Relaxed structures from a DFT study of RuCpEt(CO)2 adsorbed on α-cristobalite SiO2(101) with 4.9 single silanols per nm²

They can include metastable forms and reference structures, such as a clean host or a free molecule. Learned potentials proposed many of the starting structures, and made any amorphous part.

A slab (C9H26O66RuSi32), relaxed in r2SCAN+rVV10 with the first 40 atoms held:
134
Lattice="12.8567 0 0 -2.0524 12.6918 0 0 0 29" pbc="T T F"
H 7.08 2.814 5
H 3.353 5.987 5
H -0.375 9.16 5
H 8.755 12.333 5
H 1.73 0.184 5.474
H 10.859 3.357 5.474
H 7.132 6.53 5.474
H 3.405 9.703 5.474
O 5.86 1.102 6.332
O 2.133 4.275 6.332
O 11.262 7.448 6.332
O 7.535 10.621 6.332
Si 6.589 2.542 6.355
Si 2.862 5.715 6.355
Si -0.866 8.888 6.355
Si 8.264 12.061 6.355
Si 2.254 0.294 6.843
O 9.267 0.518 6.773
Si 11.383 3.467 6.843
O 5.539 3.691 6.773
Si 7.656 6.64 6.843
O 1.812 6.864 6.773
Si 3.929 9.813 6.843
O 10.941 10.037 6.773
O 0 2.816 6.898
O 9.129 5.989 6.898
O 5.402 9.162 6.898
O 1.675 12.335 6.898
Si 5.232 0.017 7.345
O 2.383 1.84 7.29
Si 1.505 3.19 7.345
O 11.512 5.013 7.29
Si 10.634 6.363 7.345
O 7.785 8.186 7.29
Si 6.907 9.536 7.345
O 4.058 11.358 7.29
O 7.806 2.577 7.414
O 4.078 5.75 7.414
O 0.351 8.923 7.414
O 9.48 12.096 7.414
Si 10.777 11.24 7.848
Si 9.106 1.718 7.853
O 10.407 2.676 7.863
Si 5.375 4.892 7.851
O 6.681 5.843 7.867
Si 1.648 8.067 7.85
O 2.956 9.015 7.867
O -0.772 12.189 7.864
O 5.282 0.636 8.833
O 1.554 3.833 8.821
O 10.645 6.978 8.841
O 6.945 10.157 8.832
O 8.927 1.141 9.348
O 5.146 4.326 9.347
O 10.553 10.674 9.34
O 1.426 7.513 9.354
O 0.131 2.114 10.194
O 1.823 11.618 10.242
Si 4.651 0.348 10.286
Si 0.897 3.537 10.258
O 9.225 5.324 10.307
Si 10.018 6.735 10.308
O 5.554 8.45 10.258
Si 6.314 9.886 10.288
O 3.601 1.53 10.624
O -0.137 4.722 10.614
O 5.274 11.069 10.636
O 9.026 7.947 10.685
Si 9.42 1.336 10.88
Si 5.657 4.473 10.873
Si 1.939 7.668 10.878
Si 11.099 10.854 10.852
O 7.129 3.844 11.028
O 3.415 7.03 11.029
O -0.289 10.204 10.975
O 10.903 0.733 11.093
Si 12.449 1.095 11.343
O 9.521 2.898 11.277
O 5.752 6.021 11.336
Si 4.95 7.424 11.35
O -1.617 12.413 11.263
O 5.808 0.369 11.412
O 2.059 3.54 11.386
Si 8.648 4.254 11.384
O 11.202 6.711 11.414
O 2.057 9.209 11.353
O 7.473 9.909 11.412
Si 1.229 10.599 11.352
O 8.39 0.533 11.825
Si 3.366 2.659 11.756
O 4.637 3.659 11.835
Si -0.339 5.842 11.765
O 0.935 6.841 11.844
Si 8.814 9.094 11.818
O 10.087 10.087 11.841
Si 5.083 12.204 11.784
O -0.202 1.822 12.793
O 5.128 8.189 12.779
O 1.346 11.36 12.786
O 8.668 4.868 12.883
H 2.858 5.587 13.147
H 0.694 1.778 13.155
O 3.025 1.945 13.179
H -0.517 4.15 13.205
O -0.563 5.115 13.203
H 9.47 5.282 13.213
O 4.876 11.503 13.228
H 3.343 1.04 13.289
O 8.675 8.469 13.301
H 5.047 10.555 13.269
H 1.697 10.851 13.526
H 4.709 7.781 13.559
H 7.795 8.256 13.622
H 5.219 4.841 14.207
C 3.051 5.356 14.183
C 4.29 4.962 14.743
O 2.366 9.457 14.777
H 1.034 5.618 15.114
C 2.88 8.484 15.132
C 2.078 5.375 15.235
Ru 3.682 6.93 15.725
C 5.346 7.74 15.846
O 6.394 8.217 15.888
C 4.095 4.734 16.143
C 2.724 4.975 16.43
H 4.846 4.401 16.841
H 2.261 4.903 17.402
C 3.295 7.683 17.72
H 3.428 8.764 17.736
H 2.235 7.486 17.892
H 5.219 7.239 18.632
H 4.036 5.952 18.825
C 4.158 7.036 18.788
H 3.895 7.425 19.779

A slab (C9H26O66RuSi32), relaxed in r2SCAN+rVV10 with the first 40 atoms held:
134
Lattice="12.8567 0 0 -2.0524 12.6918 0 0 0 29" pbc="T T F"
H 7.08 2.814 5
H 3.353 5.987 5
H -0.375 9.16 5
H 8.755 12.333 5
H 1.73 0.184 5.474
H 10.859 3.357 5.474
H 7.132 6.53 5.474
H 3.405 9.703 5.474
O 5.86 1.102 6.332
O 2.133 4.275 6.332
O 11.262 7.448 6.332
O 7.535 10.621 6.332
Si 6.589 2.542 6.355
Si 2.862 5.715 6.355
Si -0.866 8.888 6.355
Si 8.264 12.061 6.355
Si 2.254 0.294 6.843
O 9.267 0.518 6.773
Si 11.383 3.467 6.843
O 5.539 3.691 6.773
Si 7.656 6.64 6.843
O 1.812 6.864 6.773
Si 3.929 9.813 6.843
O 10.941 10.037 6.773
O 0 2.816 6.898
O 9.129 5.989 6.898
O 5.402 9.162 6.898
O 1.675 12.335 6.898
Si 5.232 0.017 7.345
O 2.383 1.84 7.29
Si 1.505 3.19 7.345
O 11.512 5.013 7.29
Si 10.634 6.363 7.345
O 7.785 8.186 7.29
Si 6.907 9.536 7.345
O 4.058 11.358 7.29
O 7.806 2.577 7.414
O 4.078 5.75 7.414
O 0.351 8.923 7.414
O 9.48 12.096 7.414
Si 5.374 4.894 7.848
Si 1.648 8.064 7.849
Si 9.103 1.721 7.852
O 10.409 2.671 7.866
O 6.683 5.842 7.867
O 2.953 9.017 7.864
Si 10.78 11.239 7.855
O -0.774 12.194 7.863
O 5.251 0.648 8.832
O 1.548 3.821 8.825
O 10.678 6.993 8.829
O 6.951 10.149 8.836
O 5.146 4.331 9.345
O 1.433 7.476 9.337
O 8.882 1.176 9.358
O 10.593 10.683 9.358
O 9.291 5.28 10.235
Si 4.63 0.378 10.295
O 0.126 2.141 10.263
Si 0.917 3.554 10.278
Si 10.046 6.717 10.282
O 5.52 8.465 10.258
Si 6.321 9.873 10.293
O 1.823 11.64 10.277
O -0.107 4.747 10.629
O 9.003 7.894 10.636
O 5.296 11.073 10.636
O 3.601 1.565 10.668
Si 9.407 1.322 10.88
Si 5.687 4.495 10.857
Si 1.968 7.654 10.854
Si 11.095 10.858 10.891
O 10.887 0.708 11.018
O 7.161 3.844 10.979
O 3.44 7.008 10.999
O -0.285 10.236 11.076
Si 8.681 4.264 11.332
O 5.819 6.041 11.309
O 2.097 9.211 11.254
O -1.66 12.413 11.325
O 5.823 0.4 11.39
Si 12.415 1.099 11.372
O 9.503 2.87 11.365
O 2.09 3.566 11.387
O 11.212 6.732 11.402
Si 4.96 7.413 11.356
O 7.483 9.873 11.414
Si 1.257 10.588 11.381
O 8.401 0.503 11.849
Si 3.406 2.718 11.792
Si -0.322 5.875 11.766
O 0.95 6.87 11.836
Si 8.817 9.027 11.788
O 10.062 10.055 11.833
Si 5.068 12.204 11.768
O 4.696 3.693 11.851
O 8.804 5.073 12.738
O 5.099 8.129 12.811
O -0.249 1.725 12.86
O 1.392 11.22 12.868
H -0.424 2.663 13.004
H 6.874 2.448 13.157
O -0.529 5.067 13.165
H 8.529 7.364 13.223
O 8.663 8.319 13.235
H 2.282 11.369 13.209
O 4.74 11.504 13.199
O 3.247 2.103 13.281
H 5.052 10.6 13.321
H 2.491 1.529 13.437
H 5.511 7.623 13.519
H 8.548 4.624 13.56
H 11.72 5.434 13.813
C 6.907 2.23 14.214
H 8.95 1.395 14.506
H 9.995 3.701 14.641
O 6.564 6.312 14.733
C 7.987 1.647 14.923
H 4.846 2.791 14.879
H 9.81 6.183 15.008
C 5.819 2.402 15.132
C 6.998 5.324 15.157
C 9.688 4.09 15.617
Ru 7.561 3.703 15.839
C 10.177 5.516 15.793
H 11.275 5.561 15.792
C 7.596 1.477 16.277
C 6.242 1.938 16.397
H 10.148 3.44 16.364
H 9.862 5.949 16.744
H 8.194 1.043 17.062
H 5.651 1.93 17.299
C 7.734 4.462 17.524
O 7.825 4.911 18.579

A slab (C9H26O66RuSi32), relaxed in r2SCAN+rVV10 with the first 40 atoms held:
134
Lattice="12.8567 0 0 -2.0524 12.6918 0 0 0 29" pbc="T T F"
H 7.08 2.814 5
H 3.353 5.987 5
H -0.375 9.16 5
H 8.755 12.333 5
H 1.73 0.184 5.474
H 10.859 3.357 5.474
H 7.132 6.53 5.474
H 3.405 9.703 5.474
O 5.86 1.102 6.332
O 2.133 4.275 6.332
O 11.262 7.448 6.332
O 7.535 10.621 6.332
Si 6.589 2.542 6.355
Si 2.862 5.715 6.355
Si -0.866 8.888 6.355
Si 8.264 12.061 6.355
Si 2.254 0.294 6.843
O 9.267 0.518 6.773
Si 11.383 3.467 6.843
O 5.539 3.691 6.773
Si 7.656 6.64 6.843
O 1.812 6.864 6.773
Si 3.929 9.813 6.843
O 10.941 10.037 6.773
O 0 2.816 6.898
O 9.129 5.989 6.898
O 5.402 9.162 6.898
O 1.675 12.335 6.898
Si 5.232 0.017 7.345
O 2.383 1.84 7.29
Si 1.505 3.19 7.345
O 11.512 5.013 7.29
Si 10.634 6.363 7.345
O 7.785 8.186 7.29
Si 6.907 9.536 7.345
O 4.058 11.358 7.29
O 7.806 2.577 7.414
O 4.078 5.75 7.414
O 0.351 8.923 7.414
O 9.48 12.096 7.414
Si 5.378 4.893 7.848
Si 9.108 1.72 7.85
O 10.408 2.677 7.863
O 6.68 5.849 7.863
Si 1.649 8.063 7.852
O 2.952 9.019 7.865
Si 10.777 11.237 7.85
O -0.774 12.19 7.865
O 5.235 0.641 8.836
O 1.536 3.834 8.821
O 10.672 7.013 8.819
O 6.913 10.168 8.831
O 5.197 4.308 9.342
O 1.446 7.478 9.344
O 10.557 10.659 9.341
O 8.938 1.153 9.353
O 0.138 2.124 10.235
O 9.22 5.339 10.212
Si 4.61 0.405 10.306
Si 0.884 3.561 10.265
Si 10.005 6.755 10.257
O 5.476 8.534 10.299
Si 6.276 9.942 10.294
O 1.773 11.679 10.301
O -0.162 4.743 10.611
O 8.984 7.953 10.601
O 5.278 11.16 10.65
O 3.602 1.615 10.671
Si 9.446 1.372 10.876
Si 5.698 4.536 10.862
Si 1.94 7.655 10.875
Si 11.076 10.831 10.865
O -0.313 10.181 11.027
O 10.912 0.748 11.113
O 7.167 3.912 11.104
O 3.414 7.034 11.077
O 5.818 6.1 11.231
O 9.564 2.939 11.253
O 2.053 9.214 11.282
O -1.635 12.389 11.266
O 5.797 0.433 11.404
Si 12.465 1.089 11.372
O 2.045 3.599 11.387
Si 8.71 4.303 11.355
O 11.165 6.755 11.385
Si 4.942 7.451 11.384
O 7.46 9.948 11.395
Si 1.213 10.592 11.362
Si -0.382 5.878 11.747
O 8.398 0.616 11.84
Si 3.377 2.773 11.785
O 4.658 3.764 11.833
O 0.901 6.859 11.829
Si 8.765 9.068 11.758
O 10.046 10.054 11.841
Si 5.085 12.298 11.79
O -0.173 1.77 12.836
O 8.914 5.001 12.817
O 1.42 11.304 12.804
O 5.047 8.046 12.887
H 6.413 2.196 13.093
H 0.715 1.702 13.211
O 3.039 2.169 13.249
H 9.812 4.951 13.174
O -0.744 5.175 13.171
H 5.921 8.294 13.211
O 8.443 8.34 13.174
H 8.698 7.414 13.262
O 4.971 11.688 13.283
H -0.338 4.322 13.361
H 4.159 11.234 13.523
H 1.286 10.829 13.626
H 3.748 1.873 13.841
C 6.641 2.536 14.089
H 5.364 4.347 14.295
C 6.093 3.677 14.723
H 8.147 1.041 14.798
C 7.57 1.931 14.995
O 2.645 11.693 15.402
C 4.989 0.105 15.585
Ru 5.489 1.844 15.947
C 6.676 3.787 16.025
C 7.597 2.714 16.175
C 3.754 2.302 16.41
O 2.68 2.597 16.701
H 6.477 4.564 16.746
H 8.186 2.506 17.054
H 6.643 0.599 18.002
C 5.703 1.156 17.991
H 4.909 0.447 18.227
H 6.524 2.992 18.837
C 5.716 2.279 19.011
H 4.78 2.841 19.01
H 5.853 1.877 20.022

A slab (C9H26O66RuSi32), relaxed in r2SCAN+rVV10 with the first 40 atoms held:
134
Lattice="12.8567 0 0 -2.0524 12.6918 0 0 0 29" pbc="T T F"
H 7.08 2.814 5
H 3.353 5.987 5
H -0.375 9.16 5
H 8.755 12.333 5
H 1.73 0.184 5.474
H 10.859 3.357 5.474
H 7.132 6.53 5.474
H 3.405 9.703 5.474
O 5.86 1.102 6.332
O 2.133 4.275 6.332
O 11.262 7.448 6.332
O 7.535 10.621 6.332
Si 6.589 2.542 6.355
Si 2.862 5.715 6.355
Si -0.866 8.888 6.355
Si 8.264 12.061 6.355
Si 2.254 0.294 6.843
O 9.267 0.518 6.773
Si 11.383 3.467 6.843
O 5.539 3.691 6.773
Si 7.656 6.64 6.843
O 1.812 6.864 6.773
Si 3.929 9.813 6.843
O 10.941 10.037 6.773
O 0 2.816 6.898
O 9.129 5.989 6.898
O 5.402 9.162 6.898
O 1.675 12.335 6.898
Si 5.232 0.017 7.345
O 2.383 1.84 7.29
Si 1.505 3.19 7.345
O 11.512 5.013 7.29
Si 10.634 6.363 7.345
O 7.785 8.186 7.29
Si 6.907 9.536 7.345
O 4.058 11.358 7.29
O 7.806 2.577 7.414
O 4.078 5.75 7.414
O 0.351 8.923 7.414
O 9.48 12.096 7.414
Si 10.776 11.236 7.85
Si 9.107 1.718 7.853
O 10.408 2.676 7.863
Si 5.379 4.893 7.851
O 6.68 5.848 7.864
Si 1.651 8.065 7.853
O 2.952 9.022 7.864
O -0.775 12.189 7.864
O 5.255 0.625 8.84
O 1.513 3.817 8.835
O 10.656 7.019 8.813
O 6.93 10.201 8.812
O 10.547 10.647 9.335
O 8.921 1.149 9.35
O 5.194 4.329 9.356
O 1.476 7.49 9.355
O 9.207 5.341 10.217
Si 9.977 6.765 10.246
O 5.457 8.536 10.184
Si 6.247 9.954 10.246
Si 4.6 0.418 10.298
O 0.088 2.167 10.296
Si 0.863 3.587 10.294
O 1.68 11.743 10.309
O 3.63 1.673 10.608
O -0.142 4.805 10.637
O 8.944 7.958 10.579
O 5.231 11.154 10.599
Si 9.398 1.363 10.885
Si 5.676 4.563 10.883
Si 1.938 7.718 10.892
Si 11.043 10.838 10.863
O -0.347 10.197 11.05
O 10.864 0.74 11.127
O 7.142 3.95 11.146
O 5.795 6.135 11.245
O 3.413 7.119 11.165
O -1.675 12.401 11.239
O 9.519 2.932 11.254
Si 4.962 7.516 11.346
O 2.049 9.287 11.254
O 5.751 0.403 11.431
Si 12.412 1.093 11.397
O 2.037 3.612 11.412
Si 8.697 4.311 11.369
O 11.14 6.799 11.366
O 7.407 9.949 11.373
Si 1.172 10.636 11.377
Si 8.719 9.078 11.729
O 8.335 0.604 11.83
Si 3.377 2.779 11.76
Si -0.397 5.954 11.754
O 0.883 6.94 11.842
O 9.999 10.059 11.829
Si 5.046 12.256 11.781
O 4.621 3.813 11.857
O 8.928 5.015 12.823
O 5.226 8.235 12.786
O -0.244 1.702 12.889
O 1.348 11.296 12.854
H 6.155 8.308 13.052
O 8.345 8.34 13.137
H 0.66 1.724 13.226
O 3.094 2.053 13.193
H 9.828 4.956 13.175
O -0.811 5.304 13.185
H 4.743 10.592 13.244
O 4.914 11.54 13.223
H 3.476 1.178 13.324
H 8.696 7.452 13.275
H 1.67 10.712 13.549
H -0.166 4.776 13.666
H 5.73 5.793 13.733
H 2.465 5.095 13.79
O 2.713 8.902 14.399
H 1.224 6.071 14.562
H 4.506 3.695 14.847
C 2.031 5.366 14.757
C 5.531 5.666 14.783
H 0.772 3.578 14.903
C 3.079 7.933 14.916
C 4.908 4.544 15.381
C 1.506 4.146 15.498
H 2.297 3.434 15.739
H 6.384 7.528 15.698
Ru 3.603 6.399 15.799
C 5.886 6.579 15.828
H 1.011 4.421 16.431
C 4.85 4.756 16.781
C 5.472 6.018 17.058
C 2.384 6.791 17.13
H 4.439 4.077 17.512
H 5.598 6.461 18.034
O 1.643 7.031 17.978
